Relaxed structures from a DFT study of CHCHCCH adsorbed on Co/Si-terminated CoSi2(110)

They can include metastable forms and reference structures, such as a clean host or a free molecule. Learned potentials proposed many of the starting structures, and made any amorphous part.

A slab (C4Co30H3Si60), relaxed in rev-vdW-DF2 with the first 54 atoms held:
97
Lattice="11.3475 0 0 -3.7825 10.6985 0 0 0 25" pbc="T T F"
Co 0 0 6
Si 6.935 0.446 6
Si 9.456 1.337 6
Co 5.043 1.783 6
Si 0.63 2.229 6
Si 3.152 3.12 6
Co -1.261 3.566 6
Si 5.674 4.012 6
Si 8.195 4.904 6
Co 3.783 5.349 6
Si -0.63 5.795 6
Si 1.891 6.687 6
Co -2.522 7.132 6
Si 4.413 7.578 6
Si 6.935 8.47 6
Co 2.522 8.915 6
Si -1.891 9.361 6
Si 0.63 10.253 6
Si 1.261 0.446 7.891
Co 8.195 0.892 7.891
Si 3.783 1.337 7.891
Si 6.304 2.229 7.891
Co 1.891 2.675 7.891
Si 8.826 3.12 7.891
Si 0 4.012 7.891
Co 6.935 4.458 7.891
Si 2.522 4.904 7.891
Si 5.043 5.795 7.891
Co 0.63 6.241 7.891
Si 7.565 6.687 7.891
Si -1.261 7.578 7.891
Co 5.674 8.024 7.891
Si 1.261 8.47 7.891
Si 3.782 9.361 7.891
Co -0.63 9.807 7.891
Si 6.304 10.253 7.891
Co 0 0 9.783
Si 6.935 0.446 9.783
Si 9.456 1.337 9.783
Co 5.043 1.783 9.783
Si 0.63 2.229 9.783
Si 3.152 3.12 9.783
Co -1.261 3.566 9.783
Si 5.674 4.012 9.783
Si 8.195 4.904 9.783
Co 3.783 5.349 9.783
Si -0.63 5.795 9.783
Si 1.891 6.687 9.783
Co -2.522 7.132 9.783
Si 4.413 7.578 9.783
Si 6.935 8.47 9.783
Co 2.522 8.915 9.783
Si -1.891 9.361 9.783
Si 0.63 10.253 9.783
Co 1.873 2.669 11.597
Co 6.938 4.461 11.62
Co 0.636 6.203 11.618
Si 1.261 8.396 11.621
Si 3.853 9.343 11.601
Si 1.251 0.451 11.703
Si 3.779 1.383 11.698
Si 6.233 2.252 11.745
Si 8.832 3.154 11.702
Si -0.028 3.999 11.711
Si 2.546 4.903 11.695
Si 5.046 5.801 11.677
Si 7.611 6.682 11.71
Si -1.248 7.564 11.683
Co 5.743 8.034 11.683
Co -0.628 9.797 11.712
Si 6.3 10.295 11.693
Co 8.115 0.913 11.766
Si 0.823 10.239 13.313
Co 2.617 8.89 13.402
Si 9.47 1.419 13.498
Si 2.968 3.187 13.545
Si 5.743 4.111 13.525
Si -0.577 5.843 13.54
Si 1.933 6.685 13.502
Si 4.417 7.523 13.513
Si 7.047 8.561 13.546
Co 11.3 0.119 13.555
Si 0.656 2.331 13.572
Co -1.272 3.618 13.597
Si 8.161 4.911 13.574
Co 3.812 5.317 13.58
Co -2.49 7.129 13.559
Si 6.885 0.419 13.687
Co 4.886 1.983 13.708
Si -1.87 9.42 13.661
C 3.91 0.188 14.904
C -1.172 10.385 15.111
C 6.134 1.313 15.18
C 4.804 1.055 15.634
H 6.742 1.997 15.782
H -1.707 10.517 16.061
H 4.457 1.542 16.554

A slab (C4Co30H3Si60), relaxed in rev-vdW-DF2 with the first 54 atoms held:
97
Lattice="11.3475 0 0 -3.7825 10.6985 0 0 0 25" pbc="T T F"
Co 0 0 6
Si 6.935 0.446 6
Si 9.456 1.337 6
Co 5.043 1.783 6
Si 0.63 2.229 6
Si 3.152 3.12 6
Co -1.261 3.566 6
Si 5.674 4.012 6
Si 8.195 4.904 6
Co 3.783 5.349 6
Si -0.63 5.795 6
Si 1.891 6.687 6
Co -2.522 7.132 6
Si 4.413 7.578 6
Si 6.935 8.47 6
Co 2.522 8.915 6
Si -1.891 9.361 6
Si 0.63 10.253 6
Si 1.261 0.446 7.891
Co 8.195 0.892 7.891
Si 3.783 1.337 7.891
Si 6.304 2.229 7.891
Co 1.891 2.675 7.891
Si 8.826 3.12 7.891
Si 0 4.012 7.891
Co 6.935 4.458 7.891
Si 2.522 4.904 7.891
Si 5.043 5.795 7.891
Co 0.63 6.241 7.891
Si 7.565 6.687 7.891
Si -1.261 7.578 7.891
Co 5.674 8.024 7.891
Si 1.261 8.47 7.891
Si 3.782 9.361 7.891
Co -0.63 9.807 7.891
Si 6.304 10.253 7.891
Co 0 0 9.783
Si 6.935 0.446 9.783
Si 9.456 1.337 9.783
Co 5.043 1.783 9.783
Si 0.63 2.229 9.783
Si 3.152 3.12 9.783
Co -1.261 3.566 9.783
Si 5.674 4.012 9.783
Si 8.195 4.904 9.783
Co 3.783 5.349 9.783
Si -0.63 5.795 9.783
Si 1.891 6.687 9.783
Co -2.522 7.132 9.783
Si 4.413 7.578 9.783
Si 6.935 8.47 9.783
Co 2.522 8.915 9.783
Si -1.891 9.361 9.783
Si 0.63 10.253 9.783
Co 1.879 2.682 11.628
Co 0.646 6.216 11.603
Co -0.623 9.824 11.625
Si 1.25 0.449 11.681
Co 8.174 0.896 11.652
Si 3.778 1.351 11.692
Si 6.276 2.227 11.694
Si 8.853 3.095 11.697
Si -0.036 3.996 11.733
Co 6.947 4.459 11.686
Si 2.529 4.899 11.697
Si 5.022 5.787 11.697
Si 7.617 6.721 11.706
Si -1.236 7.587 11.666
Co 5.704 8.016 11.73
Si 1.261 8.455 11.691
Si 3.775 9.351 11.693
Si 6.292 10.268 11.661
Si 6.897 0.433 13.513
Si 9.454 1.332 13.53
Si 0.602 2.225 13.503
Si 3.085 3.093 13.55
Si 5.595 4.002 13.482
Si 8.189 4.904 13.473
Si -0.558 5.785 13.546
Si 4.345 7.541 13.486
Si -1.904 9.392 13.527
Si 0.588 10.242 13.536
Co 7.534 10.692 13.521
Co 5.013 1.783 13.579
Co 3.734 5.327 13.581
Si 1.817 6.661 13.573
Co -2.378 7.157 13.575
Co 2.495 8.902 13.56
Co 10.02 3.588 13.743
Si 6.925 8.454 13.69
C 8.002 5.982 15.004
C 7.551 7.317 15.079
C 9.53 4.175 15.531
C 8.749 5.202 15.988
H 7.766 7.856 16.015
H 10.035 3.527 16.26
H 8.656 5.433 17.056

A slab (C4Co30H3Si60), relaxed in rev-vdW-DF2 with the first 54 atoms held:
97
Lattice="11.3475 0 0 -3.7825 10.6985 0 0 0 25" pbc="T T F"
Co 0 0 6
Si 6.935 0.446 6
Si 9.456 1.337 6
Co 5.043 1.783 6
Si 0.63 2.229 6
Si 3.152 3.12 6
Co -1.261 3.566 6
Si 5.674 4.012 6
Si 8.195 4.904 6
Co 3.783 5.349 6
Si -0.63 5.795 6
Si 1.891 6.687 6
Co -2.522 7.132 6
Si 4.413 7.578 6
Si 6.935 8.47 6
Co 2.522 8.915 6
Si -1.891 9.361 6
Si 0.63 10.253 6
Si 1.261 0.446 7.891
Co 8.195 0.892 7.891
Si 3.783 1.337 7.891
Si 6.304 2.229 7.891
Co 1.891 2.675 7.891
Si 8.826 3.12 7.891
Si 0 4.012 7.891
Co 6.935 4.458 7.891
Si 2.522 4.904 7.891
Si 5.043 5.795 7.891
Co 0.63 6.241 7.891
Si 7.565 6.687 7.891
Si -1.261 7.578 7.891
Co 5.674 8.024 7.891
Si 1.261 8.47 7.891
Si 3.782 9.361 7.891
Co -0.63 9.807 7.891
Si 6.304 10.253 7.891
Co 0 0 9.783
Si 6.935 0.446 9.783
Si 9.456 1.337 9.783
Co 5.043 1.783 9.783
Si 0.63 2.229 9.783
Si 3.152 3.12 9.783
Co -1.261 3.566 9.783
Si 5.674 4.012 9.783
Si 8.195 4.904 9.783
Co 3.783 5.349 9.783
Si -0.63 5.795 9.783
Si 1.891 6.687 9.783
Co -2.522 7.132 9.783
Si 4.413 7.578 9.783
Si 6.935 8.47 9.783
Co 2.522 8.915 9.783
Si -1.891 9.361 9.783
Si 0.63 10.253 9.783
Co 8.208 0.895 11.594
Co 1.891 2.658 11.611
Co 6.956 4.416 11.631
Si 2.487 4.86 11.602
Si 5.09 5.743 11.63
Co -0.665 9.795 11.636
Si 1.236 0.442 11.704
Si 3.792 1.329 11.688
Si 6.285 2.199 11.697
Si 8.864 3.118 11.713
Si -0.001 4.021 11.692
Si 7.555 6.665 11.675
Si -1.299 7.593 11.7
Co 5.676 8.024 11.72
Si 1.279 8.525 11.74
Si 3.74 9.4 11.707
Si 6.312 10.269 11.718
Co 0.659 6.294 11.775
Si 4.267 7.451 13.318
Co 3.722 5.264 13.407
Si 5.626 3.96 13.494
Si 8.172 4.903 13.537
Si -0.742 5.782 13.491
Co 8.771 7.147 13.539
Co -0.013 0.158 13.562
Si 7.051 0.612 13.554
Si 9.367 1.36 13.569
Co 5.047 1.701 13.592
Si 0.717 2.326 13.551
Si 3.167 3.05 13.557
Co -1.235 3.561 13.587
Si -1.966 9.403 13.62
Si 0.45 10.257 13.552
Si 1.942 6.71 13.668
Si 6.875 8.558 13.68
Co 2.479 9.182 13.711
C 4.399 8.375 14.919
C 5.713 8.819 15.135
C 1.953 7.854 15.176
C 3.146 8.499 15.629
H 1.05 7.997 15.778
H 6.029 9.283 16.079
H 3.102 9.1 16.546

A slab (C4Co30H3Si60), relaxed in rev-vdW-DF2 with the first 54 atoms held:
97
Lattice="11.3475 0 0 -3.7825 10.6985 0 0 0 25" pbc="T T F"
Co 0 0 6
Si 6.935 0.446 6
Si 9.456 1.337 6
Co 5.043 1.783 6
Si 0.63 2.229 6
Si 3.152 3.12 6
Co -1.261 3.566 6
Si 5.674 4.012 6
Si 8.195 4.904 6
Co 3.783 5.349 6
Si -0.63 5.795 6
Si 1.891 6.687 6
Co -2.522 7.132 6
Si 4.413 7.578 6
Si 6.935 8.47 6
Co 2.522 8.915 6
Si -1.891 9.361 6
Si 0.63 10.253 6
Si 1.261 0.446 7.891
Co 8.195 0.892 7.891
Si 3.783 1.337 7.891
Si 6.304 2.229 7.891
Co 1.891 2.675 7.891
Si 8.826 3.12 7.891
Si 0 4.012 7.891
Co 6.935 4.458 7.891
Si 2.522 4.904 7.891
Si 5.043 5.795 7.891
Co 0.63 6.241 7.891
Si 7.565 6.687 7.891
Si -1.261 7.578 7.891
Co 5.674 8.024 7.891
Si 1.261 8.47 7.891
Si 3.782 9.361 7.891
Co -0.63 9.807 7.891
Si 6.304 10.253 7.891
Co 0 0 9.783
Si 6.935 0.446 9.783
Si 9.456 1.337 9.783
Co 5.043 1.783 9.783
Si 0.63 2.229 9.783
Si 3.152 3.12 9.783
Co -1.261 3.566 9.783
Si 5.674 4.012 9.783
Si 8.195 4.904 9.783
Co 3.783 5.349 9.783
Si -0.63 5.795 9.783
Si 1.891 6.687 9.783
Co -2.522 7.132 9.783
Si 4.413 7.578 9.783
Si 6.935 8.47 9.783
Co 2.522 8.915 9.783
Si -1.891 9.361 9.783
Si 0.63 10.253 9.783
Si 1.307 0.443 11.617
Co 6.911 4.445 11.639
Co 0.629 6.239 11.618
Co -0.605 9.791 11.629
Co 8.181 0.872 11.675
Si 3.789 1.336 11.691
Si 6.285 2.217 11.698
Co 1.892 2.711 11.688
Si 8.816 3.151 11.675
Si -0.027 4.011 11.721
Si 2.536 4.934 11.702
Si 5.025 5.805 11.705
Si 7.566 6.662 11.666
Si -1.275 7.564 11.684
Co 5.693 8.046 11.718
Si 1.274 8.454 11.701
Si 3.755 9.337 11.703
Si 6.318 10.244 11.655
Co 0.079 0.033 13.454
Si 6.86 0.394 13.489
Si 9.411 1.347 13.462
Si 3.19 3.135 13.519
Si 5.672 4.016 13.526
Si 8.191 4.886 13.538
Si -0.651 5.825 13.509
Co 8.783 7.123 13.534
Si 4.386 7.581 13.518
Si -1.913 9.325 13.497
Si 0.585 10.23 13.543
Co 5.032 1.77 13.574
Si 0.685 2.205 13.55
Co 10.06 3.563 13.614
Co 3.768 5.363 13.597
Si 1.814 6.646 13.566
Co 2.486 8.876 13.593
Si 6.881 8.447 13.765
C 10.183 0.485 14.97
C 6.819 9.836 15.095
C -0.099 2.712 15.227
C 10.57 1.635 15.797
H 0.209 3.545 15.866
H 7.432 9.583 15.973
H 10.294 1.647 16.859

A slab (C4Co30H3Si60), relaxed in rev-vdW-DF2 with the first 54 atoms held:
97
Lattice="11.3475 0 0 -3.7825 10.6985 0 0 0 25" pbc="T T F"
Co 0 0 6
Si 6.935 0.446 6
Si 9.456 1.337 6
Co 5.043 1.783 6
Si 0.63 2.229 6
Si 3.152 3.12 6
Co -1.261 3.566 6
Si 5.674 4.012 6
Si 8.195 4.904 6
Co 3.783 5.349 6
Si -0.63 5.795 6
Si 1.891 6.687 6
Co -2.522 7.132 6
Si 4.413 7.578 6
Si 6.935 8.47 6
Co 2.522 8.915 6
Si -1.891 9.361 6
Si 0.63 10.253 6
Si 1.261 0.446 7.891
Co 8.195 0.892 7.891
Si 3.783 1.337 7.891
Si 6.304 2.229 7.891
Co 1.891 2.675 7.891
Si 8.826 3.12 7.891
Si 0 4.012 7.891
Co 6.935 4.458 7.891
Si 2.522 4.904 7.891
Si 5.043 5.795 7.891
Co 0.63 6.241 7.891
Si 7.565 6.687 7.891
Si -1.261 7.578 7.891
Co 5.674 8.024 7.891
Si 1.261 8.47 7.891
Si 3.782 9.361 7.891
Co -0.63 9.807 7.891
Si 6.304 10.253 7.891
Co 0 0 9.783
Si 6.935 0.446 9.783
Si 9.456 1.337 9.783
Co 5.043 1.783 9.783
Si 0.63 2.229 9.783
Si 3.152 3.12 9.783
Co -1.261 3.566 9.783
Si 5.674 4.012 9.783
Si 8.195 4.904 9.783
Co 3.783 5.349 9.783
Si -0.63 5.795 9.783
Si 1.891 6.687 9.783
Co -2.522 7.132 9.783
Si 4.413 7.578 9.783
Si 6.935 8.47 9.783
Co 2.522 8.915 9.783
Si -1.891 9.361 9.783
Si 0.63 10.253 9.783
Si 1.33 0.431 11.593
Co 6.927 4.463 11.583
Co 0.659 6.269 11.633
Co 5.67 7.982 11.626
Si 6.297 10.183 11.622
Si 3.769 1.401 11.709
Si 6.283 2.243 11.729
Co 1.804 2.697 11.703
Si 8.824 3.149 11.689
Si -0.05 4.051 11.714
Si 2.538 4.909 11.711
Si 5.022 5.771 11.713
Si 7.592 6.69 11.696
Si -1.247 7.592 11.675
Si 1.307 8.485 11.712
Si 3.798 9.345 11.684
Co -0.554 9.829 11.678
Co 8.181 0.889 11.75
Si 9.63 1.295 13.364
Co -3.674 10.666 13.382
Si 8.102 4.943 13.509
Si -0.564 5.871 13.517
Si 1.933 6.689 13.544
Si 4.434 7.578 13.547
Si 6.979 8.47 13.489
Si -1.856 9.316 13.521
Co 4.951 1.948 13.58
Si 3.006 3.133 13.596
Co 10.018 3.742 13.619
Si 5.78 4.118 13.561
Co 3.801 5.308 13.603
Co -2.475 7.119 13.576
Co 2.556 8.927 13.552
Si 0.732 10.363 13.55
Si 6.949 0.514 13.688
Si 0.685 2.16 13.827
C 9.55 2.206 14.985
C -0.513 2.816 15.188
C 7.268 1.327 15.363
C 8.359 2.063 15.782
H 6.45 1.204 16.084
H -0.228 3.368 16.089
H 8.339 2.519 16.781
